Relaxed structures from a DFT study of CH4 adsorbed on Si(100)-(2×1), with one H on each dimer atom

They can include metastable forms and reference structures, such as a clean host or a free molecule. Learned potentials proposed many of the starting structures, and made any amorphous part.

A slab (CH28Si56), relaxed in r2SCAN+rVV10 with the first 32 atoms held:
85
Lattice="10.8715 0 0 0 10.8715 0 0 0 27" pbc="T T F"
H 0.806 0.806 5.006
H 6.239 0.804 5
H 1.912 1.912 5.006
H 7.35 1.914 5
H 3.524 3.524 5.006
H 8.957 3.522 5
H 4.63 4.63 5.006
H 10.068 4.632 5
H 0.804 6.239 5
H 6.242 6.242 5.006
H 7.348 7.348 5.006
H 1.914 7.35 5
H 3.522 8.957 5
H 8.959 8.959 5.006
H 4.632 10.068 5
H 10.066 10.066 5.006
Si 0 0 5.928
Si 5.436 0 5.928
Si 2.718 2.718 5.928
Si 8.154 2.718 5.928
Si 0 5.436 5.928
Si 5.436 5.436 5.928
Si 2.718 8.154 5.928
Si 8.154 8.154 5.928
Si 4.077 1.359 7.287
Si 9.513 1.359 7.287
Si 1.359 4.077 7.287
Si 6.795 4.077 7.287
Si 4.077 6.795 7.287
Si 9.513 6.795 7.287
Si 1.359 9.513 7.287
Si 6.795 9.513 7.287
Si 8.13 0.024 8.644
Si 5.459 2.694 8.643
Si 10.849 2.741 8.644
Si 8.177 5.413 8.643
Si 2.695 5.459 8.643
Si 0.023 8.131 8.644
Si 5.413 8.178 8.644
Si 2.742 10.848 8.644
Si 1.361 1.359 9.917
Si 4.077 4.076 9.917
Si 6.795 6.796 9.917
Si 9.511 9.512 9.917
Si 6.793 1.357 10.085
Si 9.513 4.077 10.083
Si 1.36 6.796 10.084
Si 4.078 9.514 10.086
Si 0 0 11.229
Si 2.72 2.717 11.235
Si 5.436 5.436 11.229
Si 8.152 8.155 11.235
Si 5.435 0 11.492
Si 8.152 2.717 11.482
Si 0.001 5.437 11.483
Si 2.719 8.155 11.485
Si 9.589 1.282 12.72
Si 3.999 1.436 12.734
Si 1.435 4.002 12.723
Si 6.718 4.153 12.72
Si 4.155 6.718 12.723
Si 9.438 6.871 12.723
Si 6.872 9.435 12.734
Si 1.282 9.591 12.723
Si 2.202 0.511 13.945
Si 0.502 2.214 13.94
Si 4.929 3.231 13.944
Si 3.224 4.931 13.942
Si 7.65 5.938 13.94
Si 5.947 7.638 13.945
Si 10.367 8.66 13.942
Si 8.667 10.365 13.944
H 2.559 0.135 15.343
H 0.122 2.591 15.334
H 5.313 2.868 15.34
H 2.847 5.31 15.336
H 8.027 5.558 15.334
H 5.57 7.995 15.343
H 10.746 8.283 15.336
H 8.303 10.749 15.34
H 5.387 10.831 15.552
C 5.278 10.729 16.631
H 4.532 9.968 16.847
H 4.96 0.81 17.051
H 6.233 10.438 17.063

A slab (CH28Si56), relaxed in r2SCAN+rVV10 with the first 32 atoms held:
85
Lattice="10.8715 0 0 0 10.8715 0 0 0 27" pbc="T T F"
H 0.806 0.806 5.006
H 6.239 0.804 5
H 1.912 1.912 5.006
H 7.35 1.914 5
H 3.524 3.524 5.006
H 8.957 3.522 5
H 4.63 4.63 5.006
H 10.068 4.632 5
H 0.804 6.239 5
H 6.242 6.242 5.006
H 7.348 7.348 5.006
H 1.914 7.35 5
H 3.522 8.957 5
H 8.959 8.959 5.006
H 4.632 10.068 5
H 10.066 10.066 5.006
Si 0 0 5.928
Si 5.436 0 5.928
Si 2.718 2.718 5.928
Si 8.154 2.718 5.928
Si 0 5.436 5.928
Si 5.436 5.436 5.928
Si 2.718 8.154 5.928
Si 8.154 8.154 5.928
Si 4.077 1.359 7.287
Si 9.513 1.359 7.287
Si 1.359 4.077 7.287
Si 6.795 4.077 7.287
Si 4.077 6.795 7.287
Si 9.513 6.795 7.287
Si 1.359 9.513 7.287
Si 6.795 9.513 7.287
Si 8.131 0.025 8.644
Si 5.46 2.695 8.644
Si 10.847 2.741 8.644
Si 8.177 5.412 8.644
Si 2.696 5.459 8.644
Si 0.024 8.131 8.644
Si 5.413 8.176 8.644
Si 2.741 10.848 8.644
Si 1.358 1.359 9.917
Si 4.079 4.077 9.918
Si 6.795 6.793 9.918
Si 9.513 9.515 9.917
Si 6.796 1.361 10.086
Si 9.511 4.075 10.085
Si 1.359 6.794 10.083
Si 4.078 9.513 10.084
Si -0.001 0.001 11.235
Si 2.717 2.718 11.229
Si 5.438 5.434 11.237
Si 8.154 8.155 11.229
Si 5.437 0.001 11.484
Si 8.153 2.718 11.492
Si -0.001 5.435 11.483
Si 2.719 8.154 11.483
Si 9.59 1.281 12.733
Si 4 1.437 12.721
Si 1.435 4 12.722
Si 6.718 4.153 12.736
Si 4.153 6.719 12.724
Si 9.435 6.872 12.719
Si 6.873 9.437 12.722
Si 1.284 9.589 12.723
Si 2.214 0.506 13.941
Si 0.513 2.21 13.944
Si 4.92 3.225 13.946
Si 3.221 4.931 13.941
Si 7.648 5.951 13.944
Si 5.942 7.65 13.941
Si 10.367 8.657 13.94
Si 8.664 10.357 13.945
H 2.593 0.129 15.335
H 0.149 2.59 15.34
H 5.277 2.842 15.342
H 2.841 5.308 15.335
H 8.034 5.593 15.34
H 5.565 8.028 15.336
H 10.744 8.276 15.334
H 8.287 10.719 15.342
H 8.101 2.723 15.575
C 8.003 2.72 16.66
H 7.497 1.81 16.973
H 7.422 3.586 16.97
H 8.993 2.763 17.11

A slab (CH28Si56), relaxed in r2SCAN+rVV10 with the first 32 atoms held:
85
Lattice="10.8715 0 0 0 10.8715 0 0 0 27" pbc="T T F"
H 0.806 0.806 5.006
H 6.239 0.804 5
H 1.912 1.912 5.006
H 7.35 1.914 5
H 3.524 3.524 5.006
H 8.957 3.522 5
H 4.63 4.63 5.006
H 10.068 4.632 5
H 0.804 6.239 5
H 6.242 6.242 5.006
H 7.348 7.348 5.006
H 1.914 7.35 5
H 3.522 8.957 5
H 8.959 8.959 5.006
H 4.632 10.068 5
H 10.066 10.066 5.006
Si 0 0 5.928
Si 5.436 0 5.928
Si 2.718 2.718 5.928
Si 8.154 2.718 5.928
Si 0 5.436 5.928
Si 5.436 5.436 5.928
Si 2.718 8.154 5.928
Si 8.154 8.154 5.928
Si 4.077 1.359 7.287
Si 9.513 1.359 7.287
Si 1.359 4.077 7.287
Si 6.795 4.077 7.287
Si 4.077 6.795 7.287
Si 9.513 6.795 7.287
Si 1.359 9.513 7.287
Si 6.795 9.513 7.287
Si 8.131 0.023 8.644
Si 5.459 2.694 8.643
Si 10.848 2.742 8.643
Si 8.177 5.413 8.644
Si 2.694 5.459 8.643
Si 0.023 8.13 8.644
Si 5.413 8.177 8.644
Si 2.742 10.848 8.643
Si 1.36 1.36 9.916
Si 4.077 4.076 9.915
Si 6.796 6.796 9.918
Si 9.512 9.512 9.919
Si 6.795 1.358 10.085
Si 9.513 4.078 10.085
Si 1.358 6.795 10.085
Si 4.078 9.513 10.085
Si 0.001 0.001 11.23
Si 2.718 2.718 11.232
Si 5.436 5.435 11.229
Si 8.153 8.154 11.238
Si 5.437 -0.001 11.488
Si 8.154 2.718 11.484
Si -0.001 5.437 11.488
Si 2.719 8.153 11.484
Si 9.591 1.282 12.721
Si 4 1.436 12.725
Si 1.436 4 12.725
Si 6.717 4.154 12.722
Si 4.155 6.717 12.721
Si 9.435 6.872 12.731
Si 6.872 9.436 12.733
Si 1.283 9.591 12.722
Si 2.211 0.508 13.943
Si 0.507 2.21 13.943
Si 4.929 3.226 13.943
Si 3.226 4.929 13.943
Si 7.644 5.94 13.946
Si 5.939 7.643 13.947
Si 10.368 8.664 13.945
Si 8.664 10.369 13.946
H 2.588 0.128 15.337
H 0.128 2.587 15.337
H 5.308 2.849 15.337
H 2.85 5.309 15.337
H 8.02 5.549 15.337
H 5.546 8.015 15.338
H 10.756 8.289 15.337
H 8.294 10.761 15.337
H 8.294 8.105 16.443
C 7.872 8.245 17.437
H 7.206 9.105 17.427
H 7.314 7.355 17.718
H 8.678 8.415 18.148

A slab (CH28Si56), relaxed in r2SCAN+rVV10 with the first 32 atoms held:
85
Lattice="10.8715 0 0 0 10.8715 0 0 0 27" pbc="T T F"
H 0.806 0.806 5.006
H 6.239 0.804 5
H 1.912 1.912 5.006
H 7.35 1.914 5
H 3.524 3.524 5.006
H 8.957 3.522 5
H 4.63 4.63 5.006
H 10.068 4.632 5
H 0.804 6.239 5
H 6.242 6.242 5.006
H 7.348 7.348 5.006
H 1.914 7.35 5
H 3.522 8.957 5
H 8.959 8.959 5.006
H 4.632 10.068 5
H 10.066 10.066 5.006
Si 0 0 5.928
Si 5.436 0 5.928
Si 2.718 2.718 5.928
Si 8.154 2.718 5.928
Si 0 5.436 5.928
Si 5.436 5.436 5.928
Si 2.718 8.154 5.928
Si 8.154 8.154 5.928
Si 4.077 1.359 7.287
Si 9.513 1.359 7.287
Si 1.359 4.077 7.287
Si 6.795 4.077 7.287
Si 4.077 6.795 7.287
Si 9.513 6.795 7.287
Si 1.359 9.513 7.287
Si 6.795 9.513 7.287
Si 8.131 0.024 8.644
Si 5.46 2.695 8.643
Si 10.848 2.741 8.644
Si 8.177 5.412 8.643
Si 2.695 5.46 8.643
Si 0.024 8.131 8.644
Si 5.412 8.177 8.643
Si 2.74 10.848 8.644
Si 1.358 1.358 9.919
Si 4.078 4.078 9.915
Si 6.794 6.794 9.915
Si 9.514 9.514 9.918
Si 6.796 1.359 10.085
Si 9.513 4.076 10.085
Si 1.359 6.796 10.085
Si 4.076 9.513 10.085
Si -0.001 0.001 11.238
Si 2.719 2.719 11.229
Si 5.436 5.436 11.232
Si 8.153 8.153 11.229
Si 5.436 0 11.483
Si 8.155 2.717 11.488
Si 0 5.436 11.483
Si 2.717 8.155 11.488
Si 9.589 1.282 12.734
Si 4.001 1.437 12.722
Si 1.438 4 12.72
Si 6.718 4.154 12.725
Si 4.154 6.718 12.725
Si 9.435 6.871 12.721
Si 6.872 9.434 12.72
Si 1.281 9.59 12.732
Si 2.214 0.511 13.945
Si 0.511 2.216 13.946
Si 4.928 3.225 13.943
Si 3.225 4.928 13.942
Si 7.646 5.944 13.943
Si 5.944 7.647 13.942
Si 10.36 8.658 13.945
Si 8.655 10.361 13.946
H 2.603 0.136 15.337
H 0.141 2.611 15.337
H 5.305 2.846 15.337
H 2.845 5.305 15.336
H 8.026 5.567 15.337
H 5.567 8.027 15.336
H 10.736 8.268 15.337
H 8.26 10.731 15.336
H 0.089 10.796 16.389
C 10.657 0.175 17.404
H 9.906 0.961 17.372
H 10.241 10.162 17.881
H 0.654 0.52 17.961
